Relaxed structures from a DFT study of interstitial Fe at the perfect 60° dislocation in Si (Fd-3m)

They can include metastable forms and reference structures, such as a clean host or a free molecule. Learned potentials proposed many of the starting structures, and made any amorphous part.

The defect in the dipole's cell (FeSi576, charge +1, net moment 3 μB), relaxed in r2SCAN:
577
Lattice="18.2425 -18.9558 -1.0481 21.6862 18.9558 0.6063 0 0 15.3992" pbc="T T T"
Si 23.819 -0.404 -0.182
Si 25.961 0.435 -0.193
Si 17.629 -2.761 -0.061
Si 19.821 -16.201 0.008
Si 22.107 -15.402 0.021
Si 22.261 -5.926 0.049
Si 15.479 -3.595 0.007
Si 22.105 -3.561 -0.034
Si 24.314 -2.741 -0.014
Si 15.48 -15.433 0.065
Si 15.636 -13.083 0.134
Si 22.273 -13.034 0.07
Si 24.547 -12.271 0.111
Si 17.842 -12.25 0.088
Si 17.89 -9.891 0.106
Si 24.593 -9.876 0.108
Si 20.101 -9.086 0.081
Si 13.502 -6.826 0.145
Si 20.049 -6.723 0.05
Si 26.842 -6.65 0.122
Si 15.645 -5.947 0.086
Si 29.095 -3.307 0.14
Si 11.3 -3.176 0.142
Si 13.548 -9.143 0.174
Si 26.85 -9.076 0.167
Si 29.096 -5.761 0.186
Si 11.344 -9.856 0.344
Si 31.537 -2.638 0.348
Si 10.893 -0.929 0.331
Si 32.231 -0.329 0.439
Si 9.131 -6.138 0.482
Si 38.794 -0.427 0.51
Si 34.506 0.395 0.513
Si 6.915 -6.771 0.605
Si 9.145 -3.852 0.587
Si 34.946 2.73 0.729
Si 4.99 -2.744 0.755
Si 30.803 3.839 0.882
Si 33.064 6.797 0.871
Si 5.435 -0.409 0.968
Si 7.71 0.311 1.038
Si 1.145 0.412 0.972
Si 30.86 6.14 1.021
Si 29.059 0.854 1.126
Si 8.4 2.62 1.133
Si 28.6 9.88 1.14
Fe 28.6 5.404 1.189
Si 10.842 3.289 1.342
Si 10.841 5.743 1.296
Si 26.449 6.818 1.311
Si 13.087 9.059 1.314
Si 26.411 9.138 1.306
Si 24.3 13.071 1.346
Si 28.632 3.085 1.364
Si 17.675 5.911 1.432
Si 24.308 5.926 1.403
Si 13.094 6.633 1.359
Si 19.886 6.709 1.43
Si 19.835 9.072 1.4
Si 15.343 9.86 1.373
Si 22.045 9.879 1.375
Si 22.095 12.238 1.393
Si 15.39 12.255 1.37
Si 17.664 13.019 1.411
Si 24.457 15.422 1.416
Si 15.623 2.725 1.495
Si 22.305 2.744 1.544
Si 17.831 3.546 1.515
Si 24.456 3.577 1.48
Si 17.831 15.387 1.46
Si 20.117 16.186 1.473
Si 13.976 -0.456 1.674
Si 20.538 -0.415 1.728
Si 16.115 0.388 1.663
Si 22.716 0.403 1.736
Si 27.173 -0.307 1.757
Si 18.756 -15.399 1.944
Si 18.756 -3.569 1.881
Si 25.541 -3.502 1.944
Si 14.379 -2.806 1.927
Si 20.941 -2.762 1.87
Si 16.519 -16.239 1.968
Si 18.928 -13.039 2.001
Si 21.167 -12.238 1.996
Si 21.219 -9.871 2.006
Si 16.797 -9.098 2.037
Si 23.457 -9.082 2.023
Si 16.738 -6.744 2.012
Si 23.419 -6.702 1.986
Si 18.923 -5.929 1.968
Si 25.654 -5.887 2.023
Si 12.366 -3.903 2.047
Si 27.784 -2.618 2.003
Si 14.574 -12.261 2.065
Si 14.612 -9.924 2.096
Si 27.974 -9.923 2.111
Si 30.229 -6.622 2.135
Si 12.44 -6.184 2.123
Si 32.519 -5.883 2.243
Si 10.242 -9.151 2.312
Si 32.64 -3.496 2.281
Si 34.987 -2.764 2.346
Si 31.177 0.705 2.265
Si 10.233 -6.852 2.369
Si 35.5 -0.433 2.435
Si 8.126 -2.949 2.547
Si 37.77 0.379 2.453
Si 5.864 -5.959 2.554
Si 5.939 -3.632 2.648
Si 33.944 3.611 2.666
Si 10.847 -0.896 2.776
Si 31.735 2.935 2.763
Si 34.052 5.941 2.78
Si 2.189 -0.398 2.897
Si 4.477 0.406 2.936
Si 8.569 -0.667 2.959
Si 4.952 2.743 2.994
Si 29.745 6.865 3.02
Si 29.699 9.162 3.038
Si 7.299 3.465 3.06
Si 7.419 5.856 3.093
Si 9.708 6.598 3.197
Si 11.962 9.9 3.22
Si 25.306 9.937 3.22
Si 12.15 2.624 3.322
Si 14.286 5.876 3.305
Si 27.571 6.049 3.295
Si 16.52 6.691 3.344
Si 23.188 6.729 3.316
Si 16.482 9.07 3.308
Si 23.136 9.083 3.292
Si 18.72 9.859 3.324
Si 18.773 12.227 3.333
Si 25.345 12.264 3.254
Si 21.013 13.028 3.329
Si 25.549 2.797 3.421
Si 14.397 3.494 3.384
Si 21.174 3.557 3.449
Si 27.645 3.705 3.403
Si 21.005 5.915 3.359
Si 21.189 15.389 3.387
Si 23.432 16.221 3.37
Si 12.691 0.306 3.503
Si 18.992 2.746 3.462
Si 17.222 -0.424 3.631
Si 19.385 0.399 3.624
Si 23.928 -0.39 3.684
Si 26.097 0.49 3.689
Si 22.11 -3.554 3.816
Si 17.636 -2.767 3.796
Si 24.326 -2.739 3.839
Si 19.821 -16.197 3.858
Si 15.462 -15.432 3.898
Si 22.103 -15.395 3.87
Si 22.271 -13.029 3.92
Si 17.839 -12.251 3.933
Si 20.102 -9.085 3.929
Si 20.051 -6.719 3.897
Si 15.642 -5.956 3.942
Si 22.264 -5.922 3.897
Si 15.489 -3.601 3.852
Si 11.222 -2.996 3.857
Si 15.628 -13.078 3.971
Si 24.545 -12.267 3.958
Si 17.889 -9.891 3.954
Si 24.592 -9.875 3.956
Si 26.848 -9.077 4.016
Si 26.839 -6.653 3.971
Si 29.09 -5.766 4.032
Si 29.08 -3.317 3.983
Si 13.546 -9.181 4.055
Si 13.514 -6.87 4.05
Si 11.34 -9.902 4.202
Si 31.504 -2.646 4.188
Si 32.061 -0.312 4.21
Si 9.138 -6.09 4.322
Si 34.404 0.407 4.323
Si 6.924 -6.747 4.448
Si 9.136 -3.793 4.413
Si 38.805 -0.432 4.364
Si 5.015 -2.746 4.622
Si 34.918 2.734 4.558
Si 33.02 6.745 4.744
Si 1.133 0.418 4.816
Si 30.802 3.775 4.776
Si 5.536 -0.421 4.858
Si 30.814 6.069 4.888
Si 7.88 0.29 4.976
Si 8.433 2.626 4.994
Si 28.601 9.902 4.991
Si 26.393 6.878 5.139
Si 26.394 9.187 5.124
Si 10.857 3.297 5.2
Si 10.847 5.747 5.15
Si 24.278 5.938 5.24
Si 13.097 6.635 5.21
Si 13.088 9.06 5.165
Si 15.344 9.859 5.224
Si 22.047 9.878 5.226
Si 22.098 12.239 5.245
Si 15.393 12.251 5.222
Si 24.307 13.064 5.206
Si 15.612 2.724 5.343
Si 28.726 2.974 5.347
Si 24.443 3.585 5.336
Si 17.673 5.907 5.283
Si 19.886 6.706 5.282
Si 19.836 9.071 5.251
Si 17.666 13.014 5.261
Si 17.835 15.38 5.311
Si 24.473 15.419 5.279
Si 20.117 16.183 5.322
Si 22.297 2.75 5.387
Si 17.827 3.54 5.366
Si 13.844 -0.502 5.497
Si 16.011 0.376 5.498
Si 20.551 -0.416 5.558
Si 22.714 0.408 5.551
Si 18.761 -3.572 5.734
Si 20.944 -2.762 5.72
Si 27.248 -0.325 5.682
Si 16.503 -16.234 5.809
Si 18.747 -15.403 5.792
Si 21.163 -12.241 5.847
Si 23.416 -6.706 5.837
Si 18.931 -5.93 5.819
Si 12.293 -3.736 5.81
Si 25.539 -3.511 5.797
Si 14.38 -2.81 5.764
Si 18.922 -13.043 5.851
Si 14.598 -12.275 5.924
Si 21.216 -9.873 5.856
Si 16.802 -9.095 5.887
Si 23.455 -9.086 5.873
Si 16.748 -6.741 5.863
Si 12.389 -6.061 5.939
Si 25.65 -5.893 5.876
Si 27.787 -2.644 5.86
Si 14.631 -9.949 5.956
Si 27.975 -9.918 5.961
Si 30.229 -6.615 5.984
Si 10.242 -9.141 6.148
Si 32.518 -5.873 6.088
Si 32.64 -3.482 6.122
Si 10.223 -6.838 6.207
Si 34.985 -2.758 6.187
Si 35.461 -0.421 6.246
Si 31.374 0.649 6.226
Si 37.749 0.384 6.284
Si 5.881 -5.953 6.41
Si 8.186 -2.947 6.421
Si 29.096 0.869 6.414
Si 5.982 -3.623 6.513
Si 34.002 3.623 6.535
Si 31.819 2.931 6.638
Si 34.079 5.949 6.634
Si 2.168 -0.394 6.727
Si 4.438 0.417 6.747
Si 4.951 2.748 6.835
Si 29.708 6.852 6.824
Si 8.77 -0.724 6.917
Si 7.299 3.48 6.9
Si 7.418 5.866 6.938
Si 29.705 9.152 6.878
Si 27.504 6.172 7.043
Si 9.708 6.604 7.046
Si 27.567 3.89 7.14
Si 23.14 9.086 7.145
Si 11.963 9.905 7.07
Si 25.322 9.918 7.086
Si 25.362 12.254 7.113
Si 12.152 2.593 7.181
Si 14.394 3.483 7.238
Si 14.282 5.868 7.157
Si 21.009 5.913 7.213
Si 16.516 6.686 7.194
Si 23.191 6.733 7.173
Si 16.48 9.066 7.158
Si 18.717 9.856 7.174
Si 18.77 12.224 7.184
Si 21.008 13.026 7.179
Si 21.182 15.386 7.236
Si 23.417 16.225 7.211
Si 18.994 2.745 7.312
Si 25.558 2.789 7.258
Si 21.178 3.554 7.302
Si 17.221 -0.42 7.446
Si 12.754 0.279 7.426
Si 23.821 -0.405 7.518
Si 19.397 0.398 7.454
Si 25.96 0.439 7.508
Si 17.628 -2.762 7.639
Si 19.819 -16.201 7.707
Si 22.106 -15.402 7.72
Si 22.26 -5.927 7.749
Si 15.478 -3.597 7.707
Si 22.105 -3.562 7.666
Si 24.313 -2.742 7.686
Si 15.483 -15.433 7.764
Si 15.637 -13.082 7.835
Si 22.272 -13.034 7.769
Si 17.843 -12.25 7.788
Si 24.547 -12.271 7.811
Si 17.89 -9.891 7.806
Si 24.593 -9.876 7.808
Si 20.101 -9.086 7.781
Si 13.501 -6.831 7.844
Si 20.049 -6.723 7.75
Si 26.842 -6.65 7.822
Si 15.643 -5.949 7.786
Si 29.095 -3.307 7.84
Si 11.3 -3.177 7.842
Si 13.542 -9.149 7.874
Si 26.85 -9.076 7.867
Si 29.096 -5.761 7.885
Si 11.343 -9.879 8.042
Si 31.537 -2.639 8.048
Si 10.893 -0.929 8.03
Si 32.233 -0.332 8.145
Si 9.129 -6.139 8.181
Si 38.793 -0.426 8.209
Si 34.506 0.395 8.215
Si 6.915 -6.78 8.304
Si 9.144 -3.853 8.287
Si 34.951 2.73 8.427
Si 4.99 -2.745 8.456
Si 30.793 3.843 8.591
Si 33.026 6.772 8.578
Si 5.435 -0.41 8.668
Si 7.71 0.312 8.738
Si 1.144 0.411 8.671
Si 30.812 6.128 8.708
Si 8.4 2.621 8.833
Si 28.598 9.87 8.84
Si 29.045 0.911 8.856
Si 28.641 3.161 9.04
Si 10.843 3.289 9.041
Si 10.842 5.743 8.996
Si 26.43 6.824 9.013
Si 13.087 9.059 9.014
Si 26.399 9.141 9.003
Si 24.299 13.073 9.044
Si 17.673 5.91 9.131
Si 24.292 5.933 9.093
Si 13.095 6.633 9.059
Si 19.882 6.709 9.129
Si 19.835 9.072 9.099
Si 15.344 9.86 9.073
Si 22.045 9.879 9.075
Si 22.095 12.239 9.093
Si 15.391 12.255 9.07
Si 17.664 13.019 9.111
Si 24.456 15.423 9.116
Si 15.623 2.724 9.196
Si 22.307 2.745 9.243
Si 17.831 3.545 9.216
Si 24.455 3.581 9.175
Si 17.831 15.387 9.16
Si 20.117 16.187 9.173
Si 13.976 -0.457 9.374
Si 20.537 -0.415 9.427
Si 16.115 0.387 9.363
Si 22.714 0.403 9.434
Si 27.183 -0.298 9.456
Si 18.756 -15.4 9.645
Si 18.756 -3.569 9.58
Si 25.543 -3.5 9.643
Si 14.378 -2.807 9.626
Si 20.94 -2.762 9.569
Si 16.52 -16.239 9.668
Si 18.93 -13.04 9.701
Si 21.168 -12.238 9.696
Si 21.219 -9.871 9.705
Si 16.797 -9.098 9.736
Si 23.457 -9.081 9.722
Si 16.738 -6.744 9.712
Si 23.42 -6.702 9.685
Si 18.923 -5.929 9.667
Si 25.654 -5.885 9.723
Si 12.365 -3.905 9.746
Si 27.784 -2.612 9.7
Si 14.575 -12.261 9.767
Si 14.613 -9.925 9.795
Si 27.974 -9.923 9.811
Si 30.229 -6.621 9.835
Si 12.437 -6.187 9.822
Si 32.519 -5.883 9.943
Si 10.239 -9.159 10.004
Si 32.64 -3.497 9.98
Si 34.987 -2.764 10.046
Si 31.169 0.706 9.964
Si 10.231 -6.859 10.066
Si 35.501 -0.433 10.135
Si 8.126 -2.949 10.246
Si 37.77 0.379 10.154
Si 5.866 -5.963 10.253
Si 5.94 -3.636 10.349
Si 31.759 2.929 10.448
Si 33.96 3.614 10.368
Si 10.847 -0.897 10.476
Si 34.054 5.944 10.474
Si 2.189 -0.398 10.597
Si 4.477 0.406 10.636
Si 8.569 -0.667 10.659
Si 4.951 2.743 10.693
Si 29.719 6.833 10.684
Si 29.701 9.135 10.736
Si 7.298 3.465 10.759
Si 7.419 5.856 10.792
Si 27.555 6.044 10.907
Si 9.708 6.598 10.897
Si 11.962 9.901 10.92
Si 25.303 9.947 10.915
Si 12.15 2.624 11.022
Si 14.287 5.876 11.006
Si 16.522 6.69 11.046
Si 23.178 6.729 11.01
Si 16.482 9.07 11.008
Si 23.134 9.084 10.993
Si 18.72 9.859 11.025
Si 18.773 12.227 11.033
Si 25.343 12.271 10.955
Si 21.013 13.028 11.03
Si 25.556 2.793 11.117
Si 14.397 3.493 11.084
Si 21.177 3.556 11.149
Si 27.64 3.722 11.068
Si 20.998 5.914 11.059
Si 21.189 15.389 11.088
Si 23.432 16.22 11.071
Si 12.691 0.306 11.202
Si 18.994 2.746 11.163
Si 17.222 -0.425 11.33
Si 19.385 0.399 11.323
Si 23.922 -0.394 11.382
Si 26.088 0.485 11.38
Si 22.109 -3.556 11.515
Si 17.636 -2.768 11.495
Si 24.324 -2.742 11.537
Si 19.821 -16.197 11.559
Si 15.465 -15.433 11.601
Si 22.103 -15.395 11.57
Si 22.271 -13.029 11.619
Si 17.841 -12.252 11.634
Si 20.102 -9.085 11.629
Si 20.05 -6.72 11.596
Si 15.642 -5.956 11.641
Si 22.264 -5.923 11.596
Si 15.489 -3.602 11.551
Si 11.222 -2.997 11.556
Si 15.631 -13.079 11.67
Si 24.545 -12.267 11.658
Si 17.89 -9.891 11.654
Si 24.592 -9.874 11.656
Si 26.848 -9.077 11.715
Si 13.513 -6.871 11.749
Si 26.839 -6.652 11.67
Si 29.089 -5.765 11.731
Si 29.081 -3.314 11.68
Si 13.545 -9.181 11.752
Si 11.339 -9.903 11.895
Si 31.504 -2.643 11.887
Si 32.06 -0.308 11.903
Si 9.138 -6.092 12.017
Si 34.404 0.407 12.023
Si 6.926 -6.755 12.148
Si 9.136 -3.794 12.111
Si 38.806 -0.432 12.065
Si 5.015 -2.746 12.32
Si 34.922 2.732 12.261
Si 33.011 6.746 12.436
Si 1.133 0.418 12.516
Si 30.809 3.778 12.451
Si 5.535 -0.421 12.558
Si 30.799 6.072 12.572
Si 7.88 0.29 12.675
Si 8.433 2.626 12.693
Si 26.37 6.89 12.736
Si 28.606 9.89 12.686
Si 10.847 5.747 12.85
Si 26.392 9.196 12.821
Si 10.857 3.297 12.9
Si 24.271 5.934 12.935
Si 13.097 6.635 12.91
Si 13.088 9.06 12.865
Si 15.344 9.859 12.924
Si 22.048 9.878 12.926
Si 22.098 12.239 12.946
Si 15.393 12.251 12.922
Si 24.307 13.064 12.909
Si 15.612 2.724 13.043
Si 28.725 2.994 13.02
Si 24.455 3.583 13.033
Si 17.675 5.907 12.985
Si 19.889 6.706 12.986
Si 19.836 9.071 12.952
Si 17.666 13.014 12.961
Si 17.835 15.38 13.01
Si 24.473 15.419 12.98
Si 20.117 16.183 13.022
Si 22.305 2.751 13.089
Si 17.827 3.539 13.066
Si 13.844 -0.503 13.197
Si 16.011 0.376 13.198
Si 22.713 0.407 13.25
Si 20.549 -0.416 13.258
Si 18.761 -3.572 13.433
Si 20.944 -2.762 13.419
Si 27.241 -0.326 13.373
Si 16.505 -16.235 13.511
Si 18.748 -15.403 13.493
Si 21.165 -12.241 13.547
Si 23.416 -6.706 13.536
Si 18.931 -5.93 13.518
Si 12.292 -3.738 13.509
Si 25.539 -3.51 13.496
Si 14.379 -2.812 13.463
Si 18.924 -13.042 13.551
Si 14.6 -12.274 13.621
Si 21.216 -9.873 13.556
Si 16.803 -9.095 13.586
Si 23.455 -9.086 13.573
Si 16.747 -6.74 13.562
Si 12.387 -6.064 13.638
Si 25.651 -5.893 13.575
Si 27.788 -2.643 13.558
Si 14.631 -9.948 13.654
Si 27.974 -9.918 13.66
Si 30.229 -6.615 13.683
Si 10.241 -9.144 13.842
Si 32.517 -5.873 13.788
Si 32.639 -3.482 13.82
Si 10.219 -6.84 13.904
Si 34.986 -2.758 13.887
Si 35.462 -0.422 13.944
Si 31.368 0.652 13.919
Si 37.75 0.383 13.984
Si 5.883 -5.954 14.107
Si 8.187 -2.948 14.12
Si 29.088 0.88 14.085
Si 5.983 -3.624 14.212
Si 33.999 3.621 14.236
Si 31.81 2.937 14.319
Si 34.08 5.947 14.319
Si 2.169 -0.394 14.427
Si 4.438 0.418 14.446
Si 4.951 2.748 14.535
Si 29.683 6.844 14.516
Si 8.77 -0.724 14.616
Si 7.299 3.48 14.6
Si 7.418 5.866 14.638
Si 29.701 9.147 14.587
Si 27.436 6.214 14.651
Si 9.708 6.604 14.745
Si 27.562 3.912 14.809
Si 23.142 9.085 14.846
Si 11.963 9.906 14.77
Si 25.324 9.912 14.788
Si 25.364 12.251 14.814
Si 12.152 2.593 14.88
Si 14.393 3.483 14.937
Si 14.282 5.868 14.857
Si 21.019 5.913 14.917
Si 16.516 6.686 14.895
Si 23.205 6.733 14.877
Si 16.479 9.066 14.858
Si 18.717 9.856 14.874
Si 18.77 12.224 14.884
Si 21.008 13.026 14.879
Si 21.182 15.386 14.936
Si 23.418 16.225 14.912
Si 18.996 2.746 15.012
Si 25.564 2.787 14.968
Si 21.181 3.553 15.001
Si 17.221 -0.419 15.146
Si 12.754 0.28 15.125
Si 19.398 0.399 15.154
